Relaxed structures from a DFT study of CNH adsorbed on N/Ti-terminated TiN(100)

They can include metastable forms and reference structures, such as a clean host or a free molecule. Learned potentials proposed many of the starting structures, and made any amorphous part.

A slab (CHN49Ti48), relaxed in rev-vdW-DF2 with the first 48 atoms held:
99
Lattice="10.7848 0 0 -4.148 9.9552 0 0 0 25" pbc="T T F"
N 0.01 0 6
Ti 2.084 0.415 6
N 4.158 0.83 6
Ti 6.232 1.244 6
N 8.306 1.659 6
Ti -0.405 2.074 6
N 1.669 2.489 6
Ti 3.743 2.904 6
N 5.817 3.318 6
Ti 7.891 3.733 6
N -0.82 4.148 6
Ti 1.254 4.563 6
N 3.328 4.978 6
Ti 5.402 5.392 6
N 7.476 5.807 6
Ti -1.234 6.222 6
N 0.84 6.637 6
Ti 2.914 7.052 6
N 4.988 7.466 6
Ti 7.062 7.881 6
N -1.649 8.296 6
Ti 0.425 8.711 6
N 2.499 9.126 6
Ti 4.573 9.54 6
Ti 0.01 0 8.115
N 2.084 0.415 8.115
Ti 4.158 0.83 8.115
N 6.232 1.244 8.115
Ti 8.306 1.659 8.115
N -0.405 2.074 8.115
Ti 1.669 2.489 8.115
N 3.743 2.904 8.115
Ti 5.817 3.318 8.115
N 7.891 3.733 8.115
Ti -0.82 4.148 8.115
N 1.254 4.563 8.115
Ti 3.328 4.978 8.115
N 5.402 5.392 8.115
Ti 7.476 5.807 8.115
N -1.234 6.222 8.115
Ti 0.84 6.637 8.115
N 2.914 7.052 8.115
Ti 4.988 7.466 8.115
N 7.062 7.881 8.115
Ti -1.649 8.296 8.115
N 0.425 8.711 8.115
Ti 2.499 9.126 8.115
N 4.573 9.54 8.115
N 0.014 0.002 10.243
Ti 2.115 0.427 10.24
N 4.158 0.83 10.224
Ti 6.201 1.232 10.241
N 8.302 1.657 10.243
Ti -0.396 2.08 10.217
N 1.672 2.487 10.246
Ti 3.744 2.87 10.242
N 5.816 3.317 10.249
Ti 7.896 3.737 10.22
N -0.819 4.148 10.24
Ti 1.252 4.553 10.217
N 3.328 4.973 10.243
Ti 5.404 5.398 10.22
N 7.476 5.807 10.242
Ti -1.236 6.216 10.22
N 0.84 6.641 10.243
Ti 2.916 7.062 10.217
N 4.987 7.467 10.24
Ti 7.057 7.877 10.22
N -1.648 8.297 10.249
Ti 0.424 8.744 10.24
N 2.496 9.127 10.246
Ti 4.565 9.534 10.217
Ti 0.01 0 12.232
Ti 8.307 1.659 12.231
Ti 1.663 2.493 12.241
Ti 5.822 3.326 12.239
Ti -0.82 4.149 12.235
Ti 3.328 4.978 12.231
Ti 7.477 5.807 12.236
Ti 0.839 6.637 12.232
Ti 4.988 7.466 12.235
Ti -1.654 8.289 12.24
Ti 2.505 9.121 12.241
N 2.057 0.409 12.376
Ti 4.157 0.828 12.363
N 6.261 1.25 12.376
N -0.407 2.074 12.386
N 3.736 2.933 12.376
N 7.892 3.734 12.389
N 1.254 4.565 12.386
N 5.402 5.393 12.389
N -1.234 6.221 12.388
N 2.914 7.05 12.386
N 7.061 7.881 12.388
N 0.43 8.683 12.376
N 4.575 9.54 12.386
C 4.191 0.871 14.513
N 4.187 0.856 15.7
H 4.459 1.243 16.591

A slab (CHN49Ti48), relaxed in rev-vdW-DF2 with the first 48 atoms held:
99
Lattice="10.7848 0 0 -4.148 9.9552 0 0 0 25" pbc="T T F"
N 0.01 0 6
Ti 2.084 0.415 6
N 4.158 0.83 6
Ti 6.232 1.244 6
N 8.306 1.659 6
Ti -0.405 2.074 6
N 1.669 2.489 6
Ti 3.743 2.904 6
N 5.817 3.318 6
Ti 7.891 3.733 6
N -0.82 4.148 6
Ti 1.254 4.563 6
N 3.328 4.978 6
Ti 5.402 5.392 6
N 7.476 5.807 6
Ti -1.234 6.222 6
N 0.84 6.637 6
Ti 2.914 7.052 6
N 4.988 7.466 6
Ti 7.062 7.881 6
N -1.649 8.296 6
Ti 0.425 8.711 6
N 2.499 9.126 6
Ti 4.573 9.54 6
Ti 0.01 0 8.115
N 2.084 0.415 8.115
Ti 4.158 0.83 8.115
N 6.232 1.244 8.115
Ti 8.306 1.659 8.115
N -0.405 2.074 8.115
Ti 1.669 2.489 8.115
N 3.743 2.904 8.115
Ti 5.817 3.318 8.115
N 7.891 3.733 8.115
Ti -0.82 4.148 8.115
N 1.254 4.563 8.115
Ti 3.328 4.978 8.115
N 5.402 5.392 8.115
Ti 7.476 5.807 8.115
N -1.234 6.222 8.115
Ti 0.84 6.637 8.115
N 2.914 7.052 8.115
Ti 4.988 7.466 8.115
N 7.062 7.881 8.115
Ti -1.649 8.296 8.115
N 0.425 8.711 8.115
Ti 2.499 9.126 8.115
N 4.573 9.54 8.115
N 0.01 0.002 10.242
Ti 2.083 0.436 10.224
N 4.16 0.829 10.238
Ti 6.23 1.24 10.207
N 8.309 1.659 10.24
Ti -0.387 2.1 10.241
Ti 3.72 2.901 10.225
N 5.814 3.316 10.235
Ti 7.893 3.735 10.201
Ti 1.247 4.55 10.231
N 3.326 4.975 10.245
Ti 5.399 5.396 10.225
N 7.474 5.809 10.239
Ti -1.229 6.205 10.226
N 0.837 6.633 10.247
Ti 2.909 7.047 10.232
N 4.989 7.468 10.236
Ti 7.061 7.878 10.206
N -1.651 8.298 10.236
Ti 0.429 8.707 10.221
N 2.5 9.127 10.237
Ti 4.571 9.536 10.21
N 1.674 2.487 10.266
N -0.821 4.152 10.264
Ti 4.181 0.817 12.232
Ti 8.301 1.639 12.225
Ti 5.829 3.303 12.222
Ti 3.435 4.997 12.238
Ti 7.449 5.826 12.232
Ti 0.827 6.741 12.239
Ti 4.991 7.482 12.23
Ti -1.668 8.308 12.225
Ti 2.512 9.133 12.231
Ti 6.635 9.949 12.23
N -0.426 2.042 12.335
N 3.773 2.902 12.349
Ti -0.947 4.159 12.322
N 2.09 0.403 12.404
N 6.236 1.242 12.38
Ti 1.718 2.388 12.351
N 7.877 3.731 12.397
N 5.416 5.396 12.396
N -1.245 6.242 12.373
N 2.916 7.053 12.392
N 7.057 7.885 12.379
N 0.426 8.72 12.396
N 4.572 9.542 12.38
N 1.296 4.595 12.453
C 0.717 4.097 13.629
N 1.498 3.33 14.382
H 0.966 2.907 15.151

A slab (CHN49Ti48), relaxed in rev-vdW-DF2 with the first 48 atoms held:
99
Lattice="10.7848 0 0 -4.148 9.9552 0 0 0 25" pbc="T T F"
N 0.01 0 6
Ti 2.084 0.415 6
N 4.158 0.83 6
Ti 6.232 1.244 6
N 8.306 1.659 6
Ti -0.405 2.074 6
N 1.669 2.489 6
Ti 3.743 2.904 6
N 5.817 3.318 6
Ti 7.891 3.733 6
N -0.82 4.148 6
Ti 1.254 4.563 6
N 3.328 4.978 6
Ti 5.402 5.392 6
N 7.476 5.807 6
Ti -1.234 6.222 6
N 0.84 6.637 6
Ti 2.914 7.052 6
N 4.988 7.466 6
Ti 7.062 7.881 6
N -1.649 8.296 6
Ti 0.425 8.711 6
N 2.499 9.126 6
Ti 4.573 9.54 6
Ti 0.01 0 8.115
N 2.084 0.415 8.115
Ti 4.158 0.83 8.115
N 6.232 1.244 8.115
Ti 8.306 1.659 8.115
N -0.405 2.074 8.115
Ti 1.669 2.489 8.115
N 3.743 2.904 8.115
Ti 5.817 3.318 8.115
N 7.891 3.733 8.115
Ti -0.82 4.148 8.115
N 1.254 4.563 8.115
Ti 3.328 4.978 8.115
N 5.402 5.392 8.115
Ti 7.476 5.807 8.115
N -1.234 6.222 8.115
Ti 0.84 6.637 8.115
N 2.914 7.052 8.115
Ti 4.988 7.466 8.115
N 7.062 7.881 8.115
Ti -1.649 8.296 8.115
N 0.425 8.711 8.115
Ti 2.499 9.126 8.115
N 4.573 9.54 8.115
Ti 2.085 0.418 10.22
N 4.152 0.83 10.237
Ti 6.231 1.253 10.197
N 8.312 1.66 10.235
Ti -0.409 2.075 10.218
N 1.671 2.493 10.235
Ti 3.765 2.904 10.237
Ti 7.872 3.728 10.236
N -0.819 4.152 10.236
Ti 1.259 4.567 10.21
N 3.33 4.978 10.243
Ti 5.402 5.388 10.215
N 7.475 5.808 10.243
Ti -1.235 6.223 10.209
N 0.84 6.637 10.242
Ti 2.914 7.058 10.224
N 4.987 7.466 10.243
Ti 7.059 7.878 10.213
N -1.649 8.296 10.239
Ti 0.444 8.718 10.237
Ti 4.548 9.538 10.237
N -4.143 9.952 10.237
N 5.816 3.322 10.279
N 2.5 9.122 10.283
Ti 4.046 0.819 12.24
N 6.23 1.247 12.219
Ti 8.412 1.696 12.239
Ti 1.649 2.504 12.225
Ti -0.812 4.17 12.225
Ti 3.319 4.984 12.237
Ti 7.482 5.811 12.237
Ti 0.827 6.631 12.235
Ti 5.004 7.464 12.236
Ti -1.653 8.281 12.229
Ti -4.125 9.942 12.228
N 2.073 0.409 12.394
N -0.395 2.077 12.394
N 3.72 2.905 12.37
Ti 5.811 3.364 12.37
N 7.914 3.743 12.373
N 1.252 4.566 12.381
N 5.407 5.383 12.405
N -1.234 6.223 12.382
N 2.915 7.046 12.419
N 7.062 7.877 12.385
N 0.41 8.708 12.373
Ti 2.515 9.022 12.366
N 4.586 9.542 12.367
C 6.183 1.506 13.585
N 6.405 0.379 14.267
H 6.389 0.476 15.285

A slab (CHN49Ti48), relaxed in rev-vdW-DF2 with the first 48 atoms held:
99
Lattice="10.7848 0 0 -4.148 9.9552 0 0 0 25" pbc="T T F"
N 0.01 0 6
Ti 2.084 0.415 6
N 4.158 0.83 6
Ti 6.232 1.244 6
N 8.306 1.659 6
Ti -0.405 2.074 6
N 1.669 2.489 6
Ti 3.743 2.904 6
N 5.817 3.318 6
Ti 7.891 3.733 6
N -0.82 4.148 6
Ti 1.254 4.563 6
N 3.328 4.978 6
Ti 5.402 5.392 6
N 7.476 5.807 6
Ti -1.234 6.222 6
N 0.84 6.637 6
Ti 2.914 7.052 6
N 4.988 7.466 6
Ti 7.062 7.881 6
N -1.649 8.296 6
Ti 0.425 8.711 6
N 2.499 9.126 6
Ti 4.573 9.54 6
Ti 0.01 0 8.115
N 2.084 0.415 8.115
Ti 4.158 0.83 8.115
N 6.232 1.244 8.115
Ti 8.306 1.659 8.115
N -0.405 2.074 8.115
Ti 1.669 2.489 8.115
N 3.743 2.904 8.115
Ti 5.817 3.318 8.115
N 7.891 3.733 8.115
Ti -0.82 4.148 8.115
N 1.254 4.563 8.115
Ti 3.328 4.978 8.115
N 5.402 5.392 8.115
Ti 7.476 5.807 8.115
N -1.234 6.222 8.115
Ti 0.84 6.637 8.115
N 2.914 7.052 8.115
Ti 4.988 7.466 8.115
N 7.062 7.881 8.115
Ti -1.649 8.296 8.115
N 0.425 8.711 8.115
Ti 2.499 9.126 8.115
N 4.573 9.54 8.115
Ti 2.086 0.415 10.208
N 4.16 0.833 10.243
Ti 6.254 1.226 10.235
Ti -0.435 2.062 10.233
N 1.659 2.487 10.242
Ti 3.743 2.906 10.217
N 5.815 3.316 10.239
Ti 7.892 3.7 10.234
N -0.822 4.144 10.249
Ti 1.253 4.563 10.224
N 3.325 4.986 10.241
Ti 5.402 5.394 10.208
N 7.479 5.797 10.242
Ti -1.234 6.221 10.224
N 0.841 6.639 10.249
Ti 2.912 7.077 10.231
N 4.99 7.47 10.243
Ti 7.064 7.881 10.217
N -1.641 8.296 10.241
Ti 0.449 8.719 10.231
Ti 4.548 9.554 10.235
N -4.139 9.952 10.239
N 8.305 1.657 10.265
N 2.5 9.128 10.259
Ti 0.024 -0.001 12.228
Ti 4.14 0.833 12.231
Ti 1.67 2.495 12.229
Ti 5.811 3.331 12.228
Ti -0.826 4.137 12.243
Ti 3.323 4.975 12.23
Ti 7.481 5.81 12.229
Ti 0.845 6.645 12.244
Ti 4.997 7.451 12.231
Ti -1.649 8.29 12.23
N 6.152 1.306 12.286
N 4.661 9.49 12.286
N 2.086 0.414 12.383
Ti 8.261 1.592 12.443
N -0.396 2.071 12.377
N 3.73 2.912 12.381
N 7.885 3.74 12.378
N 1.252 4.562 12.387
N 5.402 5.394 12.383
N -1.234 6.22 12.387
N 2.916 7.045 12.381
N 7.074 7.872 12.381
N 0.418 8.71 12.381
Ti 2.534 9.178 12.414
C 7.34 0.209 14.153
N 7.999 1.198 14.562
H 8.161 1.44 15.546
